Relaxed surfaces of YAg6Hf (P4mm)

Miller indices refer to the conventional cell with roughly a = 3.5 Å, c = 12.3 Å. A slab's termination, or an adsorbate's site, needn't be the most stable one. Unless it was free, the lattice is the bulk crystal's, which may come from another functional.

A (001) slab with O added as an adsorbate (48 Ag, 8 Hf, 1 O and 8 Y atoms, net moment 0.5 μB), relaxed in r2SCAN with the first 32 atoms held:
65
Lattice="7.1224 0 0 0 7.1224 0 0 0 38.1325" pbc="T T F"
Ag 1.781 1.781 6.516
Ag 5.342 1.781 6.516
Ag 1.781 5.342 6.516
Ag 5.342 5.342 6.516
Ag 0 0 7.791
Ag 3.561 0 7.791
Ag 0 3.561 7.791
Ag 3.561 3.561 7.791
Hf 1.781 1.781 9.327
Hf 5.342 1.781 9.327
Hf 1.781 5.342 9.327
Hf 5.342 5.342 9.327
Ag 0 0 10.829
Ag 3.561 0 10.829
Ag 0 3.561 10.829
Ag 3.561 3.561 10.829
Ag 1.781 1.781 12.246
Ag 5.342 1.781 12.246
Ag 1.781 5.342 12.246
Ag 5.342 5.342 12.246
Y 0 0 13.956
Y 3.561 0 13.956
Y 0 3.561 13.956
Y 3.561 3.561 13.956
Ag 1.781 1.781 15.68
Ag 5.342 1.781 15.68
Ag 1.781 5.342 15.68
Ag 5.342 5.342 15.68
Ag 0 0 17.09
Ag 3.561 0 17.09
Ag 0 3.561 17.09
Ag 3.561 3.561 17.09
Ag 1.821 1.781 18.542
Ag 5.299 1.781 18.544
Ag 1.737 5.342 18.543
Ag 5.383 5.342 18.545
Ag 7.118 0.07 19.968
Ag 7.118 3.491 19.968
Ag 3.562 3.631 19.966
Ag 3.562 7.053 19.966
Hf 1.844 1.781 21.474
Hf 5.272 1.781 21.484
Hf 1.714 5.342 21.475
Hf 5.409 5.342 21.485
Ag 7.107 0.091 22.979
Ag 7.107 3.47 22.979
Ag 3.569 3.659 22.974
Ag 3.569 7.025 22.974
Ag 1.854 1.781 24.374
Ag 5.257 1.781 24.424
Ag 1.689 5.342 24.384
Ag 5.418 5.342 24.449
Y 0.035 0.051 26.121
Y 0.035 3.51 26.121
Y 3.51 3.592 26.133
Y 3.51 7.092 26.133
Ag 5.558 5.342 27.706
Ag 5.115 1.781 27.784
Ag 1.612 5.342 28.012
Ag 2.076 1.781 28.151
Ag 6.897 0.125 29.16
Ag 6.897 3.436 29.16
Ag 3.774 3.865 29.154
Ag 3.774 6.818 29.154
O 0.84 1.781 29.934

A (001) slab with O added as an adsorbate (48 Ag, 8 Hf, 1 O and 8 Y atoms, net moment 0.3 μB), relaxed in r2SCAN with the first 32 atoms held:
65
Lattice="7.1224 0 0 0 7.1224 0 0 0 38.1325" pbc="T T F"
Ag 0 0 6.538
Ag 3.561 0 6.538
Ag 0 3.561 6.538
Ag 3.561 3.561 6.538
Ag 1.781 1.781 7.784
Ag 5.342 1.781 7.784
Ag 1.781 5.342 7.784
Ag 5.342 5.342 7.784
Y 0 0 9.529
Y 3.561 0 9.529
Y 0 3.561 9.529
Y 3.561 3.561 9.529
Ag 1.781 1.781 11.244
Ag 5.342 1.781 11.244
Ag 1.781 5.342 11.244
Ag 5.342 5.342 11.244
Ag 0 0 12.661
Ag 3.561 0 12.661
Ag 0 3.561 12.661
Ag 3.561 3.561 12.661
Hf 1.781 1.781 14.16
Hf 5.342 1.781 14.16
Hf 1.781 5.342 14.16
Hf 5.342 5.342 14.16
Ag 0 0 15.669
Ag 3.561 0 15.669
Ag 0 3.561 15.669
Ag 3.561 3.561 15.669
Ag 1.781 1.781 17.09
Ag 5.342 1.781 17.09
Ag 1.781 5.342 17.09
Ag 5.342 5.342 17.09
Ag 3.561 0.024 18.54
Ag 3.561 3.539 18.545
Ag 0 3.585 18.54
Ag 0 7.101 18.545
Ag 1.746 1.78 19.961
Ag 5.377 1.78 19.961
Ag 1.814 5.344 19.96
Ag 5.308 5.344 19.96
Y 3.561 0.035 21.672
Y 3.561 3.53 21.676
Y 0 3.593 21.67
Y 0 7.089 21.688
Ag 1.677 1.784 23.402
Ag 5.445 1.784 23.402
Ag 1.88 5.344 23.393
Ag 5.243 5.344 23.393
Ag 3.561 0.15 24.816
Ag 3.561 3.42 24.834
Ag 0 3.709 24.819
Ag 0 6.983 24.832
Hf 1.65 1.78 26.322
Hf 5.472 1.78 26.322
Hf 1.898 5.359 26.322
Hf 5.224 5.359 26.322
Ag 3.561 3.318 27.798
Ag 0 3.812 27.826
Ag 3.561 0.185 27.867
Ag 0 6.852 27.965
Ag 1.633 1.908 29.156
Ag 5.49 1.908 29.156
Ag 2.072 5.238 29.158
Ag 5.05 5.238 29.158
O 0 0.798 29.921

A (001) slab with O added as an adsorbate (48 Ag, 8 Hf, 1 O and 8 Y atoms, net moment 0.5 μB), relaxed in r2SCAN with the first 32 atoms held:
65
Lattice="7.1224 0 0 0 7.1224 0 0 0 38.1325" pbc="T T F"
Ag 1.781 1.781 6.516
Ag 5.342 1.781 6.516
Ag 1.781 5.342 6.516
Ag 5.342 5.342 6.516
Ag 0 0 7.791
Ag 3.561 0 7.791
Ag 0 3.561 7.791
Ag 3.561 3.561 7.791
Hf 1.781 1.781 9.327
Hf 5.342 1.781 9.327
Hf 1.781 5.342 9.327
Hf 5.342 5.342 9.327
Ag 0 0 10.829
Ag 3.561 0 10.829
Ag 0 3.561 10.829
Ag 3.561 3.561 10.829
Ag 1.781 1.781 12.246
Ag 5.342 1.781 12.246
Ag 1.781 5.342 12.246
Ag 5.342 5.342 12.246
Y 0 0 13.956
Y 3.561 0 13.956
Y 0 3.561 13.956
Y 3.561 3.561 13.956
Ag 1.781 1.781 15.68
Ag 5.342 1.781 15.68
Ag 1.781 5.342 15.68
Ag 5.342 5.342 15.68
Ag 0 0 17.09
Ag 3.561 0 17.09
Ag 0 3.561 17.09
Ag 3.561 3.561 17.09
Ag 1.776 1.776 18.546
Ag 5.345 1.784 18.542
Ag 1.784 5.345 18.542
Ag 5.337 5.337 18.543
Ag 3.563 0.011 19.968
Ag 3.549 3.549 19.968
Ag 0.011 3.563 19.968
Ag 7.119 7.119 19.968
Hf 1.773 1.773 21.499
Hf 5.347 1.786 21.475
Hf 1.786 5.347 21.475
Hf 5.335 5.335 21.461
Ag 0.001 0.001 22.983
Ag 3.558 0.018 22.983
Ag 3.541 3.541 22.983
Ag 0.018 3.558 22.983
Ag 5.347 1.785 24.4
Ag 1.785 5.347 24.4
Ag 5.335 5.335 24.357
Ag 1.773 1.773 24.468
Y 3.618 3.618 26.121
Y 7.062 3.623 26.122
Y 3.623 7.062 26.122
Y 7.057 7.057 26.123
Ag 1.776 1.776 27.481
Ag 5.34 1.782 27.878
Ag 1.782 5.34 27.878
Ag 5.337 5.337 28.25
Ag 0.143 0.143 29.173
Ag 3.413 0.146 29.172
Ag 0.146 3.413 29.172
Ag 3.41 3.41 29.171
O 1.777 1.777 29.707

A (001) slab (48 Ag, 8 Hf and 8 Y atoms, net moment 0.5 μB), relaxed in r2SCAN with the first 32 atoms held:
64
Lattice="7.1224 0 0 0 7.1224 0 0 0 38.1325" pbc="T T F"
Ag 1.781 1.781 6.516
Ag 5.342 1.781 6.516
Ag 1.781 5.342 6.516
Ag 5.342 5.342 6.516
Ag 0 0 7.791
Ag 3.561 0 7.791
Ag 0 3.561 7.791
Ag 3.561 3.561 7.791
Hf 1.781 1.781 9.327
Hf 5.342 1.781 9.327
Hf 1.781 5.342 9.327
Hf 5.342 5.342 9.327
Ag 0 0 10.829
Ag 3.561 0 10.829
Ag 0 3.561 10.829
Ag 3.561 3.561 10.829
Ag 1.781 1.781 12.246
Ag 5.342 1.781 12.246
Ag 1.781 5.342 12.246
Ag 5.342 5.342 12.246
Y 0 0 13.956
Y 3.561 0 13.956
Y 0 3.561 13.956
Y 3.561 3.561 13.956
Ag 1.781 1.781 15.68
Ag 5.342 1.781 15.68
Ag 1.781 5.342 15.68
Ag 5.342 5.342 15.68
Ag 0 0 17.09
Ag 3.561 0 17.09
Ag 0 3.561 17.09
Ag 3.561 3.561 17.09
Ag 1.834 1.781 18.545
Ag 5.289 1.781 18.546
Ag 1.728 5.342 18.545
Ag 5.395 5.342 18.546
Ag 0.001 0.088 19.969
Ag 0.001 3.473 19.969
Ag 3.561 3.649 19.969
Ag 3.561 7.035 19.969
Hf 1.868 1.781 21.486
Hf 5.256 1.781 21.487
Hf 1.694 5.342 21.486
Hf 5.43 5.342 21.486
Ag 0.002 0.121 22.978
Ag 0.002 3.441 22.978
Ag 3.562 3.681 22.976
Ag 3.562 7.003 22.976
Ag 1.892 1.781 24.411
Ag 5.235 1.781 24.413
Ag 1.675 5.342 24.411
Ag 5.449 5.342 24.41
Y 0.003 0.064 26.13
Y 0.003 3.498 26.13
Y 3.561 3.625 26.131
Y 3.561 7.058 26.131
Ag 1.992 1.781 27.901
Ag 5.141 1.781 27.891
Ag 1.579 5.342 27.904
Ag 5.557 5.342 27.896
Ag 0 0.259 29.112
Ag 0 3.303 29.112
Ag 3.575 3.818 29.112
Ag 3.575 6.866 29.112

A (001) slab (48 Ag, 8 Hf and 8 Y atoms, net moment 0.7 μB), relaxed in r2SCAN with the first 32 atoms held:
64
Lattice="7.1224 0 0 0 7.1224 0 0 0 38.1325" pbc="T T F"
Ag 0 0 6.538
Ag 3.561 0 6.538
Ag 0 3.561 6.538
Ag 3.561 3.561 6.538
Ag 1.781 1.781 7.784
Ag 5.342 1.781 7.784
Ag 1.781 5.342 7.784
Ag 5.342 5.342 7.784
Y 0 0 9.529
Y 3.561 0 9.529
Y 0 3.561 9.529
Y 3.561 3.561 9.529
Ag 1.781 1.781 11.244
Ag 5.342 1.781 11.244
Ag 1.781 5.342 11.244
Ag 5.342 5.342 11.244
Ag 0 0 12.661
Ag 3.561 0 12.661
Ag 0 3.561 12.661
Ag 3.561 3.561 12.661
Hf 1.781 1.781 14.16
Hf 5.342 1.781 14.16
Hf 1.781 5.342 14.16
Hf 5.342 5.342 14.16
Ag 0 0 15.669
Ag 3.561 0 15.669
Ag 0 3.561 15.669
Ag 3.561 3.561 15.669
Ag 1.781 1.781 17.09
Ag 5.342 1.781 17.09
Ag 1.781 5.342 17.09
Ag 5.342 5.342 17.09
Ag 3.561 0.026 18.542
Ag 3.561 3.535 18.543
Ag 0 3.588 18.543
Ag 0 7.096 18.542
Ag 1.74 1.781 19.961
Ag 5.382 1.781 19.961
Ag 1.821 5.341 19.961
Ag 5.302 5.341 19.961
Y 3.561 0.04 21.678
Y 3.561 3.521 21.68
Y 0 3.601 21.679
Y 0 7.082 21.677
Ag 1.664 1.778 23.389
Ag 5.459 1.778 23.389
Ag 1.896 5.344 23.387
Ag 5.227 5.344 23.387
Ag 3.561 0.178 24.824
Ag 3.561 3.384 24.82
Ag 0 3.739 24.822
Ag 0 6.943 24.825
Hf 1.615 1.782 26.318
Hf 5.507 1.782 26.318
Hf 1.945 5.34 26.316
Hf 5.177 5.34 26.316
Ag 3.561 0.249 27.856
Ag 3.561 3.311 27.858
Ag 0 3.811 27.86
Ag 0 6.87 27.856
Ag 1.496 1.776 29.117
Ag 5.626 1.776 29.117
Ag 2.064 5.344 29.117
Ag 5.059 5.344 29.117
